Crystal record: LiYInP2 (Pmmm)

This crystal was modelled from LiYAgP2 (P2/m; itself a randomly generated crystal) by replacing Ag by In.

Structure relaxed by PBEsol in the program ABINIT. Relaxed separately: the machine-learned potential PET-OMAD-S.

Computing times, on virtual CPUs of a shared server
Method | k-points | One run
PBEsol (ABINIT) | 10×10×7 | 1.9 min on 8 CPUs
LAK (VASP) | 10×10×7 | not given
PET-OMAD-S | n/a | under 1 s on 1 CPU
One run is the wall time to compute the 5-atom cell from scratch, at fixed geometry with those k-points, plus any analysis of its bands, orbitals and charges, which differs between methods.

A machine-learned potential finds that this structure, once disturbed, distorts and gains at least 36 meV per atom. The density of states is a broadened average over interpolated bands, and can be 20% or more from the value at the Fermi level itself. The formation energy's elemental references include orthorhombic P. A review of the runs doubts the density of states from PBEsol (ABINIT) and LAK (VASP), as the k-mesh, or the interpolation on it, may be too coarse.

data_LiYInP2
_symmetry_space_group_name_H-M 'Pmmm'
_symmetry_Int_Tables_number 47
_cell_length_a 3.799
_cell_length_b 3.887
_cell_length_c 6.307
_cell_angle_alpha 90
_cell_angle_beta 90
_cell_angle_gamma 90
loop_
_atom_site_label
_atom_site_fract_x
_atom_site_fract_y
_atom_site_fract_z
Li1 0.5 0.5 0
P1 0 0.5 0.3135
Y1 0.5 0 0.5
In1 0 0 0

Property | PBEsol | PET-OMAD-S
Formation energy (eV/atom) | −0.691 | −0.695
Volume per atom (Å³) | 18.63 | 18.61
Bulk modulus (GPa) | n/a | 65
Density of states at E_F (states/eV per atom) | 0.31 | n/a
Highest phonon at Γ (cm⁻¹) | n/a | 407

It has no band gap in PBEsol, and the states at the Fermi level are mainly Y d and P p.

At 0 K, PBEsol in the program VASP finds no imaginary vibration at the zone centre, though PET-OMAD-S finds it unstable, with imaginary vibration at the zone centre (down to 35i cm⁻¹).